Relaxed structures from a DFT study of the reaction Hf(NEtMe)4 → Hf(NEtMe)3* + NEtMe* (dissociative adsorption) on bare Si(100), with buckled dimers (p(2×2))

They can include metastable forms and reference structures, such as a clean host or a free molecule. Learned potentials proposed many of the starting structures, and made any amorphous part.

A slab (C12H48HfN4Si56), relaxed in r2SCAN+rVV10 with the first 32 atoms held:
121
Lattice="10.8715 0 0 0 10.8715 0 0 0 30" pbc="T T F"
H 0.814 0.797 6.007
H 6.227 0.815 6
H 1.92 1.904 6.007
H 7.338 1.927 6
H 3.515 3.532 6.007
H 8.969 3.509 6
H 4.622 4.638 6.007
H 10.08 4.62 6
H 6.25 6.233 6.007
H 0.791 6.251 6
H 7.356 7.339 6.007
H 1.903 7.362 6
H 3.533 8.945 6
H 8.951 8.968 6.007
H 4.644 10.056 6
H 10.057 10.074 6.007
Si 0 0 6.928
Si 5.436 0 6.928
Si 2.718 2.718 6.928
Si 8.154 2.718 6.928
Si 0 5.436 6.928
Si 5.436 5.436 6.928
Si 2.718 8.154 6.928
Si 8.154 8.154 6.928
Si 4.077 1.359 8.287
Si 9.513 1.359 8.287
Si 1.359 4.077 8.287
Si 6.795 4.077 8.287
Si 4.077 6.795 8.287
Si 9.513 6.795 8.287
Si 1.359 9.513 8.287
Si 6.795 9.513 8.287
Si 8.155 0.009 9.648
Si 5.491 2.675 9.639
Si 10.816 2.761 9.638
Si 8.153 5.426 9.647
Si 2.708 5.46 9.641
Si 0.044 8.125 9.649
Si 5.392 8.183 9.648
Si 2.727 10.848 9.641
Si 1.319 1.362 10.88
Si 4.112 4.072 10.88
Si 6.76 6.795 10.93
Si 9.55 9.513 10.933
Si 6.831 1.339 11.095
Si 9.478 4.097 11.094
Si 1.385 6.799 11.098
Si 4.051 9.509 11.097
Si 2.713 2.719 12.12
Si 8.153 8.153 12.214
Si 0.023 0.008 12.284
Si 5.413 5.427 12.277
Si 8.158 2.715 12.534
Si -0.001 5.444 12.463
Si 5.439 10.861 12.462
Si 2.718 8.156 12.553
Si 3.998 1.475 13.6
Si 1.426 3.95 13.609
Si 9.497 6.921 13.726
Si 6.815 9.387 13.728
Si 9.698 1.405 13.822
Si 6.622 4.038 13.809
Si 4.201 6.748 13.806
Si 1.243 9.565 13.814
Si 7.451 6.099 14.497
Si 8.863 10.214 14.494
Si 2.197 0.628 14.829
Si 3.223 4.828 14.827
Si 0.571 2.358 15.126
Si 4.856 3.093 15.075
Si 10.383 8.602 15.15
Si 5.927 7.706 15.152
H 0.605 5.149 16.005
H 3.898 9.621 16.047
H 4.815 0.246 16.152
H 1.418 6.707 16.252
N 2.775 0.456 16.597
N 2.636 5 16.601
C 1.321 5.681 16.631
C 4.038 10.531 16.65
H 3.767 6.782 16.794
H 1.644 9.568 16.991
H 0.755 0.217 17.196
Hf 2.848 2.73 17.25
H 6.509 4.134 17.292
C 1.719 10.602 17.349
H 5.817 1.78 17.42
H 4.575 5.325 17.35
C 3.618 5.85 17.353
H 0.925 5.728 17.645
H 10.869 3.638 17.686
H 7.775 3.151 18.026
H 5.498 9.745 17.996
C 4.481 10.137 18.047
C 6.763 3.538 18.172
C 5.786 2.379 18.33
H 1.941 10.589 18.414
H 3.849 9.353 18.468
H 10.253 2.316 18.643
N 4.393 2.78 18.598
H 4.471 0.124 18.723
N 1.459 2.587 18.741
C 0.109 3.146 18.652
C 3.196 6.188 18.772
H 2.408 6.943 18.792
H 6.779 4.193 19.044
H 6.122 1.731 19.155
H 2.839 5.308 19.307
H 4.055 6.589 19.313
H 9.65 4.571 19.57
C 10.624 4.121 19.77
H 0.491 4.924 19.835
H 2.549 1.242 19.943
C 1.589 1.759 19.929
H 0.793 1.002 19.952
C 4.305 3.224 19.984
H 3.292 3.52 20.24
H 4.955 4.087 20.169
H 4.619 2.428 20.675
H 10.568 3.634 20.744
H 1.513 2.336 20.859

A slab (C12H48HfN4Si56), relaxed in r2SCAN+rVV10 with the first 32 atoms held:
121
Lattice="10.8715 0 0 0 10.8715 0 0 0 30" pbc="T T F"
H 0.814 0.797 6.007
H 6.227 0.815 6
H 1.92 1.904 6.007
H 7.338 1.927 6
H 3.515 3.532 6.007
H 8.969 3.509 6
H 4.622 4.638 6.007
H 10.08 4.62 6
H 6.25 6.233 6.007
H 0.791 6.251 6
H 7.356 7.339 6.007
H 1.903 7.362 6
H 3.533 8.945 6
H 8.951 8.968 6.007
H 4.644 10.056 6
H 10.057 10.074 6.007
Si 0 0 6.928
Si 5.436 0 6.928
Si 2.718 2.718 6.928
Si 8.154 2.718 6.928
Si 0 5.436 6.928
Si 5.436 5.436 6.928
Si 2.718 8.154 6.928
Si 8.154 8.154 6.928
Si 4.077 1.359 8.287
Si 9.513 1.359 8.287
Si 1.359 4.077 8.287
Si 6.795 4.077 8.287
Si 4.077 6.795 8.287
Si 9.513 6.795 8.287
Si 1.359 9.513 8.287
Si 6.795 9.513 8.287
Si 8.155 0.008 9.648
Si 5.491 2.675 9.639
Si 10.815 2.761 9.637
Si 8.153 5.426 9.647
Si 2.708 5.46 9.641
Si 0.044 8.125 9.649
Si 5.392 8.183 9.647
Si 2.727 10.848 9.641
Si 1.317 1.361 10.879
Si 4.112 4.073 10.881
Si 6.76 6.796 10.93
Si 9.549 9.512 10.934
Si 6.831 1.338 11.095
Si 9.479 4.097 11.094
Si 1.385 6.799 11.099
Si 4.051 9.508 11.096
Si 2.71 2.719 12.117
Si 8.153 8.153 12.216
Si 0.022 0.008 12.285
Si 5.413 5.429 12.276
Si 8.161 2.714 12.532
Si 0 5.444 12.464
Si 5.439 10.859 12.462
Si 2.718 8.156 12.555
Si 3.993 1.47 13.594
Si 1.427 3.95 13.61
Si 9.498 6.922 13.728
Si 6.815 9.386 13.731
Si 9.699 1.405 13.822
Si 6.627 4.04 13.803
Si 4.203 6.75 13.808
Si 1.243 9.564 13.816
Si 7.453 6.098 14.5
Si 8.863 10.215 14.496
Si 2.193 0.629 14.831
Si 3.226 4.83 14.828
Si 0.571 2.36 15.128
Si 4.857 3.094 15.055
Si 5.928 7.705 15.157
Si 10.384 8.604 15.153
H 0.609 5.12 15.998
H 4.805 0.195 16.132
H 3.851 9.593 16.054
H 1.405 6.686 16.259
N 2.776 0.459 16.599
N 2.638 4.989 16.604
C 1.315 5.657 16.631
C 4.021 10.505 16.646
H 3.784 6.763 16.823
H 1.606 9.604 17.027
H 0.76 0.278 17.231
H 6.592 4.07 17.229
H 5.842 1.686 17.31
Hf 2.904 2.726 17.251
H 4.555 5.302 17.419
C 3.603 5.836 17.382
C 1.714 10.639 17.373
H 0.913 5.691 17.643
H 7.86 2.957 17.741
H 0.003 3.546 17.684
C 6.9 3.394 18.03
H 5.48 9.708 17.987
C 4.468 10.113 18.043
C 5.869 2.285 18.218
H 1.953 10.632 18.435
N 4.508 2.756 18.524
H 3.829 9.339 18.472
H 4.473 0.103 18.714
C 0.191 3.151 18.68
H 10.332 2.344 18.845
N 1.552 2.635 18.788
C 3.125 6.191 18.782
H 2.37 6.979 18.761
H 7.059 3.976 18.939
H 6.196 1.622 19.034
H 2.697 5.327 19.294
H 10.862 3.94 19.415
H 3.969 6.554 19.369
C 4.501 3.316 19.868
H 5.139 4.205 19.937
H 1.042 0.975 19.953
C 1.7 1.857 20.016
H 2.723 1.478 20.07
H 3.501 3.614 20.16
H 4.877 2.588 20.603
C 1.35 2.594 21.309
H 0.28 2.788 21.383
H 1.869 3.552 21.387
H 1.635 1.984 22.168

A slab (C12H48HfN4Si56), relaxed in r2SCAN+rVV10 with the first 32 atoms held:
121
Lattice="10.8715 0 0 0 10.8715 0 0 0 30" pbc="T T F"
H 0.814 0.797 6.007
H 6.227 0.815 6
H 1.92 1.904 6.007
H 7.338 1.927 6
H 3.515 3.532 6.007
H 8.969 3.509 6
H 4.622 4.638 6.007
H 10.08 4.62 6
H 6.25 6.233 6.007
H 0.791 6.251 6
H 7.356 7.339 6.007
H 1.903 7.362 6
H 3.533 8.945 6
H 8.951 8.968 6.007
H 4.644 10.056 6
H 10.057 10.074 6.007
Si 0 0 6.928
Si 5.436 0 6.928
Si 2.718 2.718 6.928
Si 8.154 2.718 6.928
Si 0 5.436 6.928
Si 5.436 5.436 6.928
Si 2.718 8.154 6.928
Si 8.154 8.154 6.928
Si 4.077 1.359 8.287
Si 9.513 1.359 8.287
Si 1.359 4.077 8.287
Si 6.795 4.077 8.287
Si 4.077 6.795 8.287
Si 9.513 6.795 8.287
Si 1.359 9.513 8.287
Si 6.795 9.513 8.287
Si 8.155 0.009 9.648
Si 5.491 2.675 9.639
Si 10.815 2.761 9.637
Si 8.153 5.426 9.647
Si 2.708 5.461 9.641
Si 0.044 8.125 9.649
Si 5.392 8.182 9.647
Si 2.727 10.848 9.641
Si 1.318 1.361 10.877
Si 4.112 4.074 10.88
Si 6.76 6.795 10.931
Si 9.549 9.513 10.934
Si 6.832 1.339 11.095
Si 9.478 4.097 11.095
Si 1.385 6.798 11.099
Si 4.051 9.508 11.096
Si 2.711 2.719 12.115
Si 8.153 8.154 12.216
Si 0.023 0.01 12.284
Si 5.415 5.427 12.278
Si 8.159 2.715 12.535
Si 0 5.443 12.466
Si 5.439 10.86 12.46
Si 2.718 8.155 12.553
Si 3.996 1.475 13.591
Si 1.429 3.948 13.61
Si 9.496 6.921 13.728
Si 6.812 9.387 13.73
Si 9.699 1.406 13.823
Si 6.621 4.035 13.81
Si 4.201 6.748 13.806
Si 1.241 9.564 13.814
Si 7.452 6.095 14.499
Si 8.859 10.215 14.493
Si 2.199 0.627 14.824
Si 3.231 4.825 14.825
Si 0.569 2.359 15.134
Si 4.853 3.088 15.071
Si 5.927 7.703 15.153
Si 10.379 8.606 15.151
H 0.606 5.195 15.959
H 3.937 9.636 16.018
H 4.836 0.271 16.135
H 1.474 6.733 16.14
N 2.794 0.449 16.587
N 2.625 5.005 16.59
C 1.333 5.732 16.568
C 4.069 10.542 16.628
H 3.8 6.758 16.822
H 1.71 9.535 16.992
H 0.784 0.163 17.188
Hf 2.819 2.716 17.246
H 6.482 4.132 17.265
C 1.76 10.573 17.343
H 5.802 1.756 17.388
H 4.541 5.279 17.415
C 3.601 5.831 17.376
H 0.926 5.847 17.572
H 0.099 3.867 17.758
H 7.762 3.113 17.917
H 5.544 9.775 17.97
C 4.517 10.138 18.022
C 6.764 3.512 18.119
C 5.779 2.361 18.293
H 3.905 9.331 18.427
H 1.986 10.575 18.408
N 4.39 2.77 18.567
H 4.48 0.114 18.71
N 1.443 2.582 18.749
H 10.194 2.592 18.661
C 0.17 3.287 18.675
C 3.123 6.182 18.776
H 2.388 6.987 18.763
H 6.832 4.146 19.004
H 6.118 1.718 19.12
H 2.675 5.322 19.277
H 3.973 6.518 19.373
H 0.129 0.266 19.476
H 0.043 3.964 19.534
C 4.32 3.257 19.938
H 2.484 1.266 19.981
C 1.554 1.84 20.004
H 4.979 4.12 20.089
H 3.314 3.571 20.196
C 0.382 0.909 20.318
H 10.358 1.466 20.595
H 4.634 2.481 20.651
H 1.644 2.543 20.847
H 0.646 0.274 21.166

A slab (C12H48HfN4Si56), relaxed in r2SCAN+rVV10 with the first 32 atoms held:
121
Lattice="10.8715 0 0 0 10.8715 0 0 0 30" pbc="T T F"
H 0.814 0.798 6.007
H 6.227 0.815 6
H 1.92 1.904 6.007
H 7.338 1.927 6
H 3.515 3.532 6.007
H 8.969 3.509 6
H 4.622 4.638 6.007
H 10.08 4.62 6
H 6.25 6.233 6.007
H 0.791 6.251 6
H 7.356 7.339 6.007
H 1.903 7.362 6
H 3.533 8.945 6
H 8.951 8.968 6.007
H 4.644 10.056 6
H 10.057 10.074 6.007
Si 0 0 6.928
Si 5.436 0 6.928
Si 2.718 2.718 6.928
Si 8.154 2.718 6.928
Si 0 5.436 6.928
Si 5.436 5.436 6.928
Si 2.718 8.154 6.928
Si 8.154 8.154 6.928
Si 4.077 1.359 8.287
Si 9.513 1.359 8.287
Si 1.359 4.077 8.287
Si 6.795 4.077 8.287
Si 4.077 6.795 8.287
Si 9.513 6.795 8.287
Si 1.359 9.513 8.287
Si 6.795 9.513 8.287
Si 8.155 0.009 9.647
Si 5.491 2.675 9.638
Si 10.817 2.761 9.637
Si 8.154 5.427 9.646
Si 2.708 5.461 9.64
Si 0.044 8.125 9.648
Si 5.392 8.184 9.647
Si 2.728 10.848 9.641
Si 1.319 1.361 10.879
Si 4.111 4.072 10.879
Si 6.759 6.796 10.93
Si 9.549 9.511 10.932
Si 6.829 1.339 11.094
Si 9.481 4.098 11.092
Si 1.386 6.8 11.098
Si 4.052 9.508 11.097
Si 2.712 2.719 12.119
Si 8.154 8.153 12.216
Si 0.022 0.007 12.282
Si 5.412 5.428 12.274
Si 8.161 2.714 12.527
Si 0.002 5.445 12.464
Si 5.438 10.861 12.464
Si 2.719 8.155 12.555
Si 3.995 1.475 13.6
Si 1.427 3.949 13.61
Si 9.504 6.927 13.73
Si 6.814 9.387 13.732
Si 9.698 1.405 13.817
Si 6.632 4.045 13.796
Si 4.2 6.744 13.81
Si 1.243 9.566 13.813
Si 7.458 6.104 14.494
Si 8.864 10.214 14.496
Si 2.184 0.635 14.827
Si 3.228 4.82 14.832
Si 0.563 2.362 15.126
Si 4.873 3.097 15.061
Si 5.928 7.703 15.154
Si 10.39 8.605 15.157
H 0.613 5.084 16
H 3.793 9.572 16.034
H 4.784 0.151 16.11
H 1.393 6.658 16.261
N 2.766 0.462 16.594
N 2.64 4.97 16.61
C 1.313 5.629 16.634
C 3.99 10.477 16.628
H 3.864 6.698 16.801
H 1.565 9.637 17.054
H 0.751 0.331 17.235
H 5.873 1.576 17.327
Hf 2.955 2.715 17.256
C 3.606 5.812 17.394
C 1.694 10.674 17.384
H 4.532 5.239 17.503
H 0.906 5.659 17.644
H 0.044 3.45 17.726
H 6.51 3.132 17.789
H 5.446 9.668 17.969
C 4.436 10.077 18.022
C 5.936 2.269 18.165
H 3.79 9.308 18.449
H 1.937 10.683 18.446
N 4.576 2.715 18.509
H 2.371 7.094 18.638
H 4.441 0.067 18.691
C 0.269 3.112 18.736
C 3.081 6.273 18.746
N 1.649 2.646 18.832
H 7.624 1.161 18.883
H 10.439 2.295 18.964
C 6.723 1.615 19.299
H 2.582 5.469 19.29
H 0.062 3.932 19.435
H 3.916 6.629 19.35
C 4.609 3.476 19.749
H 5.327 4.308 19.678
H 6.15 0.828 19.793
H 3.633 3.895 19.964
H 1.216 1.042 20.103
H 2.892 1.579 20.12
C 1.861 1.937 20.092
H 7.036 2.334 20.056
H 4.907 2.864 20.609
C 1.556 2.739 21.356
H 2.095 3.688 21.375
H 0.492 2.954 21.452
H 1.855 2.164 22.235

A slab (C12H48HfN4Si56), relaxed in r2SCAN+rVV10 with the first 32 atoms held:
121
Lattice="10.8715 0 0 0 10.8715 0 0 0 30" pbc="T T F"
H 0.814 0.797 6.007
H 6.227 0.815 6
H 1.92 1.904 6.007
H 7.338 1.927 6
H 3.515 3.532 6.007
H 8.969 3.509 6
H 4.622 4.638 6.007
H 10.08 4.62 6
H 6.25 6.233 6.007
H 0.791 6.251 6
H 7.356 7.339 6.007
H 1.903 7.362 6
H 3.533 8.945 6
H 8.951 8.968 6.007
H 4.644 10.056 6
H 10.057 10.074 6.007
Si 0 0 6.928
Si 5.436 0 6.928
Si 2.718 2.718 6.928
Si 8.154 2.718 6.928
Si 0 5.436 6.928
Si 5.436 5.436 6.928
Si 2.718 8.154 6.928
Si 8.154 8.154 6.928
Si 4.077 1.359 8.287
Si 9.513 1.359 8.287
Si 1.359 4.077 8.287
Si 6.795 4.077 8.287
Si 4.077 6.795 8.287
Si 9.513 6.795 8.287
Si 1.359 9.513 8.287
Si 6.795 9.513 8.287
Si 8.144 0.008 9.643
Si 5.481 2.676 9.644
Si 10.829 2.766 9.641
Si 2.71 5.445 9.644
Si 8.165 5.424 9.646
Si 0.036 8.113 9.65
Si 5.395 8.19 9.64
Si 2.728 10.859 9.642
Si 1.345 1.386 10.896
Si 4.102 4.062 10.909
Si 6.757 6.796 10.908
Si 9.511 9.485 10.92
Si 6.825 1.343 11.094
Si 9.502 4.101 11.1
Si 1.376 6.77 11.093
Si 4.06 9.526 11.089
Si 10.865 0.011 12.21
Si 2.721 2.722 12.222
Si 5.457 5.399 12.246
Si 8.137 8.125 12.23
Si 5.418 0.016 12.487
Si 8.147 2.739 12.503
Si 0.015 5.436 12.516
Si 2.733 8.135 12.493
Si 9.681 1.399 13.73
Si 1.428 3.941 13.739
Si 4.204 6.71 13.736
Si 9.446 6.896 13.736
Si 6.801 9.404 13.727
Si 1.251 9.542 13.711
Si 4.109 1.546 13.753
Si 6.662 4.101 13.772
Si 2.065 0.719 14.445
Si 8.84 10.238 14.46
Si 3.324 4.8 14.894
Si 7.677 5.869 14.957
Si 6.013 7.616 15.03
Si 10.379 8.659 15.022
Si 0.487 2.264 15.162
Si 5.055 3.133 15.251
H 1.579 6.923 15.605
H 0.661 5.503 16.121
H 8.13 3.383 16.154
H 4.634 10.102 16.332
C 1.475 6.182 16.403
H 9.713 3.995 16.638
N 2.742 5.434 16.575
N 8.106 5.424 16.6
H 3.056 10.792 16.724
C 8.63 4.088 16.821
H 9.568 6.945 16.874
Hf 4.21 7.125 16.907
C 3.878 10.173 17.118
H 1.755 3.683 17.197
H 1.187 6.708 17.317
C 8.713 6.492 17.405
H 7.974 7.299 17.502
N 3.421 8.855 17.517
H 3.469 3.743 17.576
C 2.553 4.337 17.572
H 0.653 9.12 17.604
H 5.496 4.698 17.65
H 8.439 3.749 17.846
H 4.319 10.715 17.967
H 1.334 10.631 18.203
C 1.198 9.573 18.438
C 5.611 5.195 18.623
N 5.185 6.586 18.559
H 9.984 5.315 18.715
C 2.529 8.872 18.672
C 9.216 6.086 18.782
H 6.671 5.117 18.868
C 2.217 4.813 18.973
H 1.249 5.312 19.023
H 2.342 7.834 18.979
H 9.66 6.962 19.26
H 0.577 9.509 19.334
H 5.037 4.617 19.359
H 2.978 5.496 19.357
H 8.432 5.712 19.441
H 5.344 8.43 19.495
H 3.053 9.346 19.519
H 2.171 3.949 19.638
C 5.579 7.384 19.71
H 6.671 7.325 19.825
C 4.914 6.972 21.019
H 3.828 7.064 20.952
H 5.153 5.941 21.287
H 5.258 7.613 21.833

A slab (C12H48HfN4Si56), relaxed in r2SCAN+rVV10 with the first 32 atoms held:
121
Lattice="10.8715 0 0 0 10.8715 0 0 0 30" pbc="T T F"
H 0.814 0.797 6.007
H 6.227 0.815 6
H 1.92 1.904 6.007
H 7.338 1.927 6
H 3.515 3.532 6.007
H 8.969 3.509 6
H 4.622 4.638 6.007
H 10.08 4.62 6
H 6.25 6.233 6.007
H 0.791 6.251 6
H 7.356 7.339 6.007
H 1.903 7.362 6
H 3.533 8.945 6
H 8.951 8.968 6.007
H 4.644 10.056 6
H 10.057 10.074 6.007
Si 0 0 6.928
Si 5.436 0 6.928
Si 2.718 2.718 6.928
Si 8.154 2.718 6.928
Si 0 5.436 6.928
Si 5.436 5.436 6.928
Si 2.718 8.154 6.928
Si 8.154 8.154 6.928
Si 4.077 1.359 8.287
Si 9.513 1.359 8.287
Si 1.359 4.077 8.287
Si 6.795 4.077 8.287
Si 4.077 6.795 8.287
Si 9.513 6.795 8.287
Si 1.359 9.513 8.287
Si 6.795 9.513 8.287
Si 8.143 0.007 9.642
Si 5.48 2.673 9.645
Si 10.829 2.765 9.639
Si 2.711 5.445 9.643
Si 8.166 5.425 9.646
Si 5.393 8.193 9.64
Si 2.727 10.862 9.644
Si 0.036 8.113 9.65
Si 1.344 1.388 10.9
Si 4.101 4.06 10.909
Si 6.761 6.803 10.905
Si 9.513 9.488 10.92
Si 6.818 1.33 11.093
Si 9.504 4.1 11.097
Si 1.379 6.773 11.092
Si 4.059 9.529 11.091
Si 10.868 0.01 12.215
Si 2.713 2.728 12.228
Si 5.462 5.401 12.237
Si 8.138 8.133 12.232
Si 5.417 0.005 12.503
Si 8.149 2.724 12.484
Si 0.019 5.437 12.512
Si 2.732 8.142 12.495
Si 9.672 1.394 13.734
Si 6.672 4.088 13.743
Si 4.208 6.712 13.727
Si 9.464 6.911 13.722
Si 1.251 9.548 13.725
Si 4.101 1.548 13.756
Si 1.422 3.95 13.75
Si 6.791 9.382 13.757
Si 2.048 0.736 14.467
Si 8.837 10.226 14.464
Si 3.336 4.808 14.886
Si 7.754 5.809 14.925
Si 6.04 7.547 15.041
Si 10.388 8.649 15.054
Si 0.456 2.293 15.183
Si 5.062 3.143 15.231
H 1.619 6.983 15.719
H 8.044 3.283 16.137
H 0.713 5.533 16.14
H 4.005 10.716 16.256
N 8.295 5.319 16.501
C 1.532 6.184 16.468
N 2.808 5.444 16.58
Hf 4.106 7.269 16.845
H 9.184 7.157 16.92
H 5.224 9.619 16.866
C 8.261 3.948 16.975
C 4.258 10.086 17.127
H 1.634 10.363 17.085
H 1.936 3.638 17.219
N 3.252 9.025 17.265
H 9.228 3.635 17.381
H 1.253 6.632 17.426
C 8.615 6.385 17.455
H 3.645 3.819 17.589
C 2.689 4.347 17.589
H 5.656 5.077 17.624
H 1.201 8.742 17.611
H 7.49 3.761 17.735
C 1.964 9.513 17.702
H 7.703 6.89 17.806
H 5.266 0.799 18.16
C 4.441 0.109 18.346
H 10.327 5.396 18.324
H 3.549 0.708 18.533
C 5.608 5.521 18.628
C 9.435 5.93 18.649
N 4.956 6.82 18.597
H 1.989 9.854 18.744
C 2.325 4.8 18.992
H 6.638 5.584 18.984
H 1.289 5.125 19.074
H 9.746 6.8 19.232
H 4.664 10.4 19.243
H 5.068 4.818 19.277
H 8.877 5.262 19.309
H 2.967 5.614 19.332
H 6.631 8.841 19.426
H 2.451 3.956 19.673
C 4.988 7.509 19.878
H 4.224 8.29 19.864
C 6.345 8.125 20.2
H 7.128 7.367 20.263
H 4.709 6.802 20.675
H 6.31 8.647 21.158

A slab (C12H48HfN4Si56), relaxed in r2SCAN+rVV10 with the first 32 atoms held:
121
Lattice="10.8715 0 0 0 10.8715 0 0 0 30" pbc="T T F"
H 0.814 0.797 6.007
H 6.227 0.815 6
H 1.92 1.904 6.007
H 7.338 1.927 6
H 3.515 3.532 6.007
H 8.969 3.509 6
H 4.622 4.638 6.007
H 10.08 4.62 6
H 6.25 6.233 6.007
H 0.791 6.251 6
H 7.356 7.339 6.007
H 1.903 7.362 6
H 3.533 8.945 6
H 8.951 8.968 6.007
H 4.644 10.056 6
H 10.057 10.074 6.007
Si 0 0 6.928
Si 5.436 0 6.928
Si 2.718 2.718 6.928
Si 8.154 2.718 6.928
Si 0 5.436 6.928
Si 5.436 5.436 6.928
Si 2.718 8.154 6.928
Si 8.154 8.154 6.928
Si 4.077 1.359 8.287
Si 9.513 1.359 8.287
Si 1.359 4.077 8.287
Si 6.795 4.077 8.287
Si 4.077 6.795 8.287
Si 9.513 6.795 8.287
Si 1.359 9.513 8.287
Si 6.795 9.513 8.287
Si 8.144 0.006 9.645
Si 5.48 2.675 9.647
Si 10.826 2.767 9.638
Si 2.713 5.444 9.645
Si 8.167 5.425 9.641
Si 5.393 8.193 9.64
Si 2.726 10.863 9.641
Si 0.037 8.114 9.651
Si 1.343 1.391 10.894
Si 4.105 4.064 10.915
Si 6.762 6.797 10.9
Si 9.512 9.483 10.925
Si 6.818 1.333 11.098
Si 9.498 4.101 11.096
Si 1.382 6.774 11.094
Si 4.059 9.532 11.087
Si 10.865 0.016 12.21
Si 2.715 2.727 12.222
Si 5.473 5.403 12.244
Si 8.131 8.122 12.234
Si 5.413 0.007 12.502
Si 8.138 2.736 12.493
Si 0.017 5.434 12.506
Si 2.742 8.142 12.494
Si 9.671 1.407 13.724
Si 1.425 3.952 13.739
Si 4.232 6.724 13.73
Si 9.448 6.889 13.724
Si 6.79 9.38 13.749
Si 1.255 9.553 13.711
Si 4.091 1.544 13.754
Si 6.659 4.089 13.771
Si 8.824 10.25 14.448
Si 2.044 0.735 14.465
Si 3.33 4.833 14.869
Si 7.762 5.786 14.979
Si 10.363 8.672 14.992
Si 6.062 7.561 15.067
Si 0.457 2.293 15.167
Si 5.02 3.143 15.241
H 1.785 7.127 15.517
H 0.735 5.764 15.89
C 1.562 6.369 16.276
H 7.518 3.298 16.427
H 4.822 10.137 16.415
N 8.332 5.238 16.53
N 2.758 5.534 16.525
H 3.292 0.088 16.708
H 9.63 6.863 16.684
Hf 4.187 7.241 16.91
H 9.209 3.369 16.965
C 8.233 3.874 17.016
H 1.662 3.829 17.094
H 1.224 6.879 17.181
C 4.025 10.268 17.152
C 9.254 6.048 17.311
H 0.687 9.486 17.401
C 2.454 4.462 17.517
N 3.428 8.991 17.503
H 3.347 3.838 17.593
H 10.12 5.422 17.569
H 5.462 4.846 17.668
H 1.456 0.067 18.048
H 4.453 10.764 18.034
H 7.89 3.84 18.058
H 7.789 7.248 18.343
C 1.214 9.897 18.267
N 5.039 6.688 18.627
C 8.684 6.668 18.579
C 2.458 9.081 18.588
C 5.482 5.302 18.669
C 2.031 4.965 18.885
H 1.06 5.463 18.865
H 2.16 8.062 18.872
H 6.513 5.231 19.02
H 9.422 7.342 19.023
H 0.529 9.888 19.119
H 4.852 4.68 19.318
H 2.767 5.653 19.302
H 8.431 5.916 19.329
H 2.957 9.506 19.475
H 1.941 4.113 19.561
H 5.119 8.489 19.652
C 5.297 7.429 19.853
H 6.361 7.329 20.108
H 3.398 7.162 20.878
C 4.462 6.991 21.053
H 4.606 5.934 21.28
H 4.755 7.562 21.936

A slab (C12H48HfN4Si56), relaxed in r2SCAN+rVV10 with the first 32 atoms held:
121
Lattice="10.8715 0 0 0 10.8715 0 0 0 30" pbc="T T F"
H 0.814 0.798 6.007
H 6.227 0.815 6
H 1.92 1.904 6.007
H 7.338 1.927 6
H 3.515 3.532 6.007
H 8.969 3.509 6
H 4.622 4.638 6.007
H 10.08 4.62 6
H 6.25 6.233 6.007
H 0.791 6.251 6
H 7.356 7.339 6.007
H 1.903 7.362 6
H 3.533 8.945 6
H 8.951 8.968 6.007
H 4.644 10.056 6
H 10.057 10.074 6.007
Si 0 0 6.928
Si 5.436 0 6.928
Si 2.718 2.718 6.928
Si 8.154 2.718 6.928
Si 0 5.436 6.928
Si 5.436 5.436 6.928
Si 2.718 8.154 6.928
Si 8.154 8.154 6.928
Si 4.077 1.359 8.287
Si 9.513 1.359 8.287
Si 1.359 4.077 8.287
Si 6.795 4.077 8.287
Si 4.077 6.795 8.287
Si 9.513 6.795 8.287
Si 1.359 9.513 8.287
Si 6.795 9.513 8.287
Si 8.14 0.012 9.64
Si 5.476 2.682 9.639
Si 10.836 2.75 9.646
Si 2.715 5.448 9.646
Si 8.163 5.426 9.648
Si 0.043 8.108 9.634
Si 5.39 8.195 9.646
Si 2.732 10.858 9.647
Si 1.362 1.382 10.918
Si 4.111 4.067 10.917
Si 6.775 6.82 10.914
Si 9.544 9.501 10.892
Si 6.803 1.34 11.083
Si 9.496 4.089 11.088
Si 1.373 6.776 11.085
Si 4.05 9.524 11.106
Si 0.007 0.002 12.223
Si 2.716 2.746 12.235
Si 8.166 8.167 12.21
Si 5.433 5.465 12.256
Si 5.414 0.02 12.497
Si 8.146 2.709 12.484
Si 0.024 5.409 12.484
Si 2.685 8.158 12.513
Si 9.65 1.328 13.703
Si 4.082 6.681 13.748
Si 9.521 6.915 13.696
Si 6.86 9.429 13.701
Si 4.054 1.517 13.758
Si 1.442 3.984 13.756
Si 6.615 4.017 13.758
Si 1.17 9.504 13.786
Si 7.516 6.03 14.426
Si 1.991 0.702 14.482
Si 8.779 10.311 14.827
Si 5.869 7.644 14.936
Si 3.268 4.853 15.018
Si 0.434 2.304 15.097
Si 4.964 3.154 15.221
Si 10.358 8.549 15.195
H 6.62 0.975 15.805
H 1.903 7.015 15.756
H 8.001 1.973 16.264
H 4.898 10.416 16.366
C 7.412 1.092 16.544
N 2.856 5.387 16.624
N 8.274 10.762 16.567
C 1.895 6.475 16.71
H 0.869 6.083 16.821
Hf 7.148 8.844 16.933
H 7.395 4.994 16.983
H 9.888 1.056 17.26
H 10.146 10.188 17.326
C 4.716 10.395 17.45
C 9.408 0.103 17.515
H 6.945 1.266 17.514
H 3.508 3.655 17.597
H 3.712 9.974 17.573
H 3.243 7.791 17.737
H 1.551 8.337 17.731
H 4.706 0.566 17.796
C 2.823 4.489 17.762
C 2.204 7.465 17.821
H 1.817 4.074 17.93
C 7.281 5.053 18.071
H 6.02 6.782 18.071
N 7.999 7.468 18.102
N 5.734 9.603 18.128
H 9.762 6.319 18.323
H 6.451 4.401 18.351
H 9.982 8.057 18.403
H 8.192 4.665 18.529
C 6.99 6.484 18.503
H 3.137 5.003 18.678
C 9.306 7.248 18.681
H 2.059 7.035 18.814
C 8.992 0.085 18.977
H 8.26 0.859 19.21
H 8.57 9.991 19.268
H 9.871 0.261 19.599
H 6.861 6.524 19.597
C 5.636 9.62 19.578
H 9.243 7.197 19.778
H 3.474 9.427 19.787
H 4.354 7.9 19.877
H 5.677 10.666 19.923
H 6.521 9.122 19.982
C 4.389 8.956 20.149
H 4.395 9.032 21.238
